Relaxed structures from a DFT study of an adlayer of CH3O on Mo(110)

They can include metastable forms and reference structures, such as a clean host or a free molecule. Learned potentials proposed many of the starting structures, and made any amorphous part.

A slab (C16H48Mo64O16), relaxed in rev-vdW-DF2 with the first 32 atoms held:
144
Lattice="10.9074 0 0 -3.6358 10.2836 0 0 0 25" pbc="T T F"
Mo 0 0 6
Mo 2.727 0 6
Mo 5.454 0 6
Mo 8.181 0 6
Mo -0.909 2.571 6
Mo 1.818 2.571 6
Mo 4.545 2.571 6
Mo 7.272 2.571 6
Mo -1.818 5.142 6
Mo 0.909 5.142 6
Mo 3.636 5.142 6
Mo 6.363 5.142 6
Mo -2.727 7.713 6
Mo 0 7.713 6
Mo 2.727 7.713 6
Mo 5.454 7.713 6
Mo 0.909 1.285 8.226
Mo 3.636 1.285 8.226
Mo 6.363 1.285 8.226
Mo 9.089 1.285 8.226
Mo 0 3.856 8.226
Mo 2.727 3.856 8.226
Mo 5.454 3.856 8.226
Mo 8.181 3.856 8.226
Mo -0.909 6.427 8.226
Mo 1.818 6.427 8.226
Mo 4.545 6.427 8.226
Mo 7.272 6.427 8.226
Mo -1.818 8.998 8.226
Mo 0.909 8.998 8.226
Mo 3.636 8.998 8.226
Mo 6.363 8.998 8.226
Mo 0.02 0.015 10.42
Mo 2.784 0.007 10.412
Mo 1.833 2.572 10.427
Mo 9.066 5.125 10.439
Mo 0.896 5.158 10.436
Mo 3.609 5.164 10.401
Mo 2.717 7.726 10.445
Mo 8.172 -0.001 10.506
Mo 7.305 2.536 10.505
Mo -0.901 2.571 10.506
Mo 4.57 2.555 10.478
Mo 6.362 5.125 10.462
Mo -0.03 7.685 10.453
Mo 5.45 7.729 10.501
Mo 8.174 7.685 10.462
Mo 1.831 10.259 10.508
Mo 5.403 3.833 12.528
Mo 2.649 3.877 12.524
Mo 6.669 9.18 12.501
Mo -0.039 3.823 12.645
Mo 4.49 6.377 12.643
Mo 1.666 6.656 12.603
Mo 1.152 1.179 12.663
Mo 6.424 1.225 12.722
Mo -0.87 6.26 12.67
Mo 7.176 6.348 12.704
Mo 3.504 9.031 12.682
Mo -1.156 9.088 12.671
Mo 3.816 1.192 12.762
Mo 9.238 1.202 12.806
Mo 8.189 3.944 12.784
O -2.811 8.077 13.61
O 1.332 2.908 13.981
O 6.669 3.002 14.031
O 4.084 4.638 13.97
O 3.168 7.178 13.994
O 7.808 0.372 14.208
O 10.723 0.393 14.203
O 9.51 3.02 14.198
O 5.786 6.777 14.252
O 0.389 7.205 14.281
O 8.263 5.493 14.366
Mo 0.726 9.418 14.386
H 6.175 8.762 14.741
O 4.274 1.097 14.993
C -2.475 8.145 14.992
H 4.533 8.243 14.992
H 2.969 2.761 15.141
C 5.567 7.909 15.061
H -1.673 7.448 15.16
H -2.073 9.128 15.19
C 1.929 3.032 15.271
H 4.736 3.27 15.272
C 4.516 4.326 15.289
H 2.534 5.734 15.291
C 3.081 6.669 15.335
C 6.74 2.67 15.42
H 0.708 5.496 15.416
C -1.045 3.442 15.522
H 5.398 4.926 15.511
C 0.313 6.505 15.541
C 8.078 0.322 15.622
C 0.125 0.457 15.609
H 6.127 1.788 15.582
H 7.77 2.458 15.64
H -1.046 4.525 15.56
H 7.603 7.907 15.646
H 1.215 0.449 15.734
H 1.821 4.051 15.653
C 7.838 5.505 15.743
H -0.054 3.101 15.777
H 6.846 5.945 15.844
H 4.065 6.491 15.759
H 8.815 1.084 15.869
H -0.723 6.424 15.875
H 2.568 7.432 15.902
H 4.844 9.643 15.921
H 1.498 2.341 16
O 2.231 9.182 15.994
H -0.283 1.362 16.056
H 6.403 3.465 16.082
H 3.76 4.523 16.054
H 5.782 7.67 16.121
O -0.419 9.258 16.064
H 7.167 0.464 16.191
H 7.821 4.505 16.156
H 6.975 9.886 16.153
H 9.177 3.056 16.291
H 0.859 7.046 16.313
C 4.066 1.323 16.397
H 8.529 6.086 16.371
H 3.047 1.065 16.707
H 4.249 2.373 16.661
H 4.765 0.705 16.967
C -0.758 8.833 17.328
H -1.806 8.444 17.359
C 2.375 9.032 17.354
H -0.12 8.023 17.739
H 2.46 7.955 17.684
H 3.317 9.511 17.725
O 1.858 4.945 17.952
H 1.556 9.455 17.967
H 2.252 5.83 18.058
O 5.242 6.03 18.059
H -0.72 9.668 18.067
H 2.154 3.036 18.609
H 5.31 8.015 18.556
H 3.618 4.066 18.702
C 2.524 4.044 18.843
C 4.994 6.973 18.798
H 4.442 6.84 19.759
H 2.289 4.263 19.898

A slab (C16H48Mo64O16), relaxed in rev-vdW-DF2 with the first 32 atoms held:
144
Lattice="10.9074 0 0 -3.6358 10.2836 0 0 0 25" pbc="T T F"
Mo 0 0 6
Mo 2.727 0 6
Mo 5.454 0 6
Mo 8.181 0 6
Mo -0.909 2.571 6
Mo 1.818 2.571 6
Mo 4.545 2.571 6
Mo 7.272 2.571 6
Mo -1.818 5.142 6
Mo 0.909 5.142 6
Mo 3.636 5.142 6
Mo 6.363 5.142 6
Mo -2.727 7.713 6
Mo 0 7.713 6
Mo 2.727 7.713 6
Mo 5.454 7.713 6
Mo 0.909 1.285 8.226
Mo 3.636 1.285 8.226
Mo 6.363 1.285 8.226
Mo 9.089 1.285 8.226
Mo 0 3.856 8.226
Mo 2.727 3.856 8.226
Mo 5.454 3.856 8.226
Mo 8.181 3.856 8.226
Mo -0.909 6.427 8.226
Mo 1.818 6.427 8.226
Mo 4.545 6.427 8.226
Mo 7.272 6.427 8.226
Mo -1.818 8.998 8.226
Mo 0.909 8.998 8.226
Mo 3.636 8.998 8.226
Mo 6.363 8.998 8.226
Mo 2.74 0 10.435
Mo 5.404 0.003 10.422
Mo 3.656 5.136 10.441
Mo -1.808 5.162 10.45
Mo 6.409 5.18 10.438
Mo 2.704 7.722 10.445
Mo 5.467 7.697 10.414
Mo 7.244 10.279 10.442
Mo 8.179 0.006 10.457
Mo -0.874 2.525 10.481
Mo 7.292 2.545 10.518
Mo 1.843 2.576 10.467
Mo 4.549 2.583 10.512
Mo 0.928 5.148 10.462
Mo -2.717 7.693 10.503
Mo -0.001 7.713 10.494
Mo 3.549 1.278 12.521
Mo 0.106 3.814 12.509
Mo 8.243 3.89 12.481
Mo 1.783 6.448 12.523
Mo -1.774 8.948 12.54
Mo 6.299 8.886 12.529
Mo 3.501 9.059 12.467
Mo 4.668 6.403 12.644
Mo 0.827 1.058 12.733
Mo 5.509 3.963 12.66
Mo 6.393 1.072 12.765
Mo 2.91 4.019 12.817
Mo 9.101 1.223 12.942
Mo -0.978 6.335 12.863
Mo 7.302 6.256 13.602
Mo 0.66 9.012 13.565
O 2.178 2.232 13.866
O 9.533 3.127 13.93
O 4.772 8.208 13.857
O 3.133 5.857 14.02
O 7.703 8.255 13.973
O 4.847 0.67 14.122
O 6.99 4.292 14.059
O 0.583 7.006 14.124
O 4.355 3.553 14.35
O 7.695 1.18 14.529
O -0.242 0.791 14.578
H -0.185 4.599 14.77
H 0.404 2.913 14.939
O -1.918 5.963 14.862
C -0.469 3.554 14.956
H 5.427 9.729 15.007
H 2.889 7.515 15.225
C 4.884 8.804 15.166
H -2.256 9.543 15.219
H 2.216 0.819 15.345
C 2.369 1.893 15.258
H 6.46 2.856 15.31
C 3.295 6.512 15.313
C -2.816 8.62 15.3
O -0.102 9.177 15.342
C 7.059 3.744 15.363
C 5.14 0.806 15.534
H 3.393 2.102 15.493
O 6.358 6.407 15.474
H 4.363 6.556 15.501
H 8.09 3.503 15.583
C 0.647 6.76 15.56
H 3.891 8.956 15.619
H 5.555 1.793 15.657
C 4.243 3.987 15.72
H -2.153 7.849 15.659
H 0.9 5.702 15.761
H 5.454 8.14 15.8
H 5.817 0.004 15.863
C 7.896 1.232 15.949
H 1.75 2.518 15.928
H 4.826 4.889 15.872
H -0.325 7.013 15.929
H 7.219 8.724 15.936
C -0.157 0.828 16.018
H -0.912 3.505 15.952
H 3.184 4.136 15.982
H 1.36 7.43 16.042
H 4.249 0.755 16.139
H 6.641 4.446 16.07
H 2.78 5.954 16.091
H 8.79 1.812 16.16
C -1.841 5.734 16.289
H 7.977 0.24 16.398
H 0.809 0.476 16.382
H -0.274 1.829 16.443
H 4.633 3.212 16.399
H 10.001 0.166 16.463
H 7.078 1.706 16.496
H 8.26 5.091 16.618
H -0.895 5.267 16.586
C -0.225 9.191 16.751
O 1.235 4.157 16.87
C 6.307 6.53 16.877
H -1.939 6.665 16.868
H -0.869 8.374 17.117
O 2.663 8.761 17.127
H -0.697 10.135 17.089
H 5.282 6.801 17.199
H 0.784 9.085 17.215
H 6.982 7.305 17.286
H 6.546 5.595 17.423
C 1.64 4.653 18.094
H 4.469 9.039 18.149
H 1.459 5.755 18.205
H 2.738 4.518 18.286
C 3.396 8.724 18.29
H 3.442 7.709 18.756
H 1.124 4.173 18.957
H 3 9.407 19.082

A slab (C16H48Mo64O16), relaxed in rev-vdW-DF2 with the first 32 atoms held:
144
Lattice="10.9074 0 0 -3.6358 10.2836 0 0 0 25" pbc="T T F"
Mo 0 0 6
Mo 2.727 0 6
Mo 5.454 0 6
Mo 8.181 0 6
Mo -0.909 2.571 6
Mo 1.818 2.571 6
Mo 4.545 2.571 6
Mo 7.272 2.571 6
Mo -1.818 5.142 6
Mo 0.909 5.142 6
Mo 3.636 5.142 6
Mo 6.363 5.142 6
Mo -2.727 7.713 6
Mo 0 7.713 6
Mo 2.727 7.713 6
Mo 5.454 7.713 6
Mo 0.909 1.285 8.226
Mo 3.636 1.285 8.226
Mo 6.363 1.285 8.226
Mo 9.089 1.285 8.226
Mo 0 3.856 8.226
Mo 2.727 3.856 8.226
Mo 5.454 3.856 8.226
Mo 8.181 3.856 8.226
Mo -0.909 6.427 8.226
Mo 1.818 6.427 8.226
Mo 4.545 6.427 8.226
Mo 7.272 6.427 8.226
Mo -1.818 8.998 8.226
Mo 0.909 8.998 8.226
Mo 3.636 8.998 8.226
Mo 6.363 8.998 8.226
Mo 2.744 0.003 10.387
Mo 10.899 0.001 10.362
Mo -1.815 5.134 10.431
Mo 0.907 5.151 10.404
Mo 3.633 5.183 10.407
Mo 6.38 5.159 10.437
Mo -0.025 7.697 10.439
Mo -0.895 2.542 10.478
Mo 7.295 2.531 10.519
Mo 1.849 2.566 10.457
Mo 4.566 2.563 10.503
Mo -2.71 7.675 10.489
Mo 2.715 7.729 10.481
Mo 5.482 7.693 10.519
Mo 4.537 10.28 10.537
Mo 1.799 10.281 10.558
Mo 0.129 3.773 12.548
Mo 5.428 3.893 12.504
Mo 6.717 9.126 12.535
Mo 0.98 0.928 12.585
Mo 8.242 3.944 12.599
Mo 2.783 4.119 12.608
Mo 1.632 6.53 12.577
Mo 3.594 1.325 12.731
Mo -0.888 6.129 12.722
Mo 4.634 6.409 12.707
Mo 3.335 8.944 12.716
Mo -1.094 9.035 12.664
Mo 9.073 1.093 12.826
Mo 7.26 6.259 12.857
Mo 6.288 1.14 12.951
O -2.739 8.044 13.635
O 5.08 8.368 13.647
O 1.816 2.554 13.731
O 9.566 2.938 13.85
O 6.77 3.057 13.79
O 3.063 7.018 14.006
O 0.28 7.527 14.024
Mo 0.933 9.578 14.089
O 4.138 3.77 14.165
O 10.635 0.397 14.349
O 7.814 0.87 14.486
O 8.829 5.502 14.54
O 4.858 1.255 14.593
O 6.087 6.252 14.717
H -0.087 4.209 14.924
C -0.607 3.244 15.033
C 7.969 8.201 15.041
C 4.791 8.674 15.011
C 2.111 2.334 15.15
H 0.118 2.47 15.143
C 6.927 3.481 15.131
H 6.783 4.55 15.104
H 4.244 5.524 15.13
H 3.756 9.03 15.125
H 3.161 2.51 15.229
H 6.946 8.49 15.217
H 1.95 1.28 15.348
H 5.458 9.464 15.289
H 7.927 3.223 15.441
C 4.047 4.5 15.374
C 2.65 6.803 15.375
C -0.017 7.132 15.404
H -2.209 8.931 15.367
H 2.082 5.875 15.48
H 8.121 7.243 15.488
H 0.28 6.094 15.558
H -1.063 7.311 15.551
H 2.084 7.676 15.62
H 4.935 7.811 15.631
O -0.632 9.726 15.58
C -0.071 0.398 15.795
H 6.212 2.998 15.777
H 1.589 3.056 15.817
H 3.061 4.378 15.833
C 7.952 1.03 15.894
H 9.68 3.285 15.926
O 2.087 9.432 15.914
H 0.961 0.155 16.013
C 4.728 1.526 16.023
C 8.943 5.391 15.995
H 8.812 1.657 16.129
H 4.814 4.199 16.091
C 6.094 6.29 16.143
H 3.491 6.79 16.067
H 0.52 7.756 16.11
H 4.659 2.588 16.217
H -0.291 1.357 16.26
H 7.08 1.489 16.342
H -0.948 5.16 16.334
H 6.581 9.941 16.31
H 8.085 0.076 16.411
H 3.823 1.051 16.374
H 8.293 4.609 16.386
H 5.559 1.072 16.547
H 8.646 6.297 16.538
H 6.56 5.404 16.598
H 5.079 6.309 16.567
H 6.61 7.165 16.566
O 0.984 4.51 16.78
C -0.775 9.53 16.964
H -1.466 8.688 17.195
C 2.396 9.088 17.224
H 3.48 8.851 17.343
H 2.426 0.145 17.457
H 0.165 9.315 17.484
H 1.86 8.191 17.607
H 2.182 9.916 17.937
C 1.689 4.636 17.954
H 2.324 5.565 18.003
H 2.405 3.786 18.137
H 1.042 4.674 18.863
